Relaxed crystal structures

AlVO4 (P3121), relaxed in PBEsol:
{"group": "P3_121", "cell": {"a": 5.398, "c": 11.868}, "sites": [["Al", "3a", 0.4816, 0, "1/3"], ["V", "3b", 0.4816, 0, "5/6"], ["O", "6c", 0.4213, 0.2492, 0.405], ["O", "6c", 0.4211, 0.2419, 0.9015]]}

Al2VO4(PO4) (P1), relaxed in r2SCAN:
{"group": "P1", "cell": {"a": 5.263, "b": 4.903, "c": 7.937, "alpha": 71.76, "beta": 83.88, "gamma": 63.98}, "sites": [["Al", "1a", 0.9552, 0.9345, 0.1308], ["Al", "1a", 0.555, 0.1655, 0.6131], ["P", "1a", 0.4565, 0.8377, 0.3698], ["V", "1a", 0.0578, 0.5121, 0.87], ["O", "1a", 0.1345, 0.6365, 0.0276], ["O", "1a", 0.8668, 0.3029, -0.0326], ["O", "1a", 0.6469, 0.9139, 0.2216], ["O", "1a", 0.1785, 0.8946, 0.2921], ["O", "1a", 0.6122, 0.4887, 0.479], ["O", "1a", 0.3854, 0.0544, 0.4874], ["O", "1a", 0.8703, 0.8335, 0.6992], ["O", "1a", 0.3575, 0.2681, 0.793]]}

Al2VO4(PO4) (P1), relaxed in PBEsol:
{"group": "P1", "cell": {"a": 5.335, "b": 4.924, "c": 8.039, "alpha": 71.95, "beta": 83.23, "gamma": 64.75}, "sites": [["Al", "1a", 0.9552, 0.9345, 0.1308], ["Al", "1a", 0.5291, 0.1701, 0.6101], ["P", "1a", 0.456, 0.8265, 0.3677], ["V", "1a", 0.031, 0.5295, 0.8678], ["O", "1a", 0.1228, 0.6524, 0.0176], ["O", "1a", 0.8582, 0.3063, 0.9763], ["O", "1a", 0.6531, 0.9063, 0.2262], ["O", "1a", 0.1861, 0.885, 0.2853], ["O", "1a", 0.603, 0.4786, 0.4714], ["O", "1a", 0.3772, 0.0375, 0.4888], ["O", "1a", 0.8268, 0.8471, 0.7106], ["O", "1a", 0.3151, 0.3047, 0.7756]]}

Al2VO4(PO4) (Amm2), relaxed in r2SCAN:
{"group": "Amm2", "cell": {"a": 5.933, "b": 5.314, "c": 7.779}, "sites": [["P", "2a", 0, 0, 0.35], ["V", "2b", 0.5, 0, 0.6465], ["Al", "4c", 0.2518, 0, 0.0043], ["O", "4c", 0.2084, 0, 0.2373], ["O", "4d", 0, 0.2422, 0.4696], ["O", "4c", 0.2735, 0, 0.7687], ["O", "4e", 0.5, 0.2731, 0.5197]]}

Al2VO4(PO4) (P-4), relaxed in r2SCAN:
{"group": "P-4", "cell": {"a": 5.163, "c": 7.693}, "sites": [["P", "1a", 0, 0, 0], ["V", "1d", 0.5, 0.5, 0.5], ["Al", "2g", 0, 0.5, 0.2346], ["O", "4h", 0.0863, 0.23, 0.1112], ["O", "4h", 0.5967, 0.747, 0.6302]]}
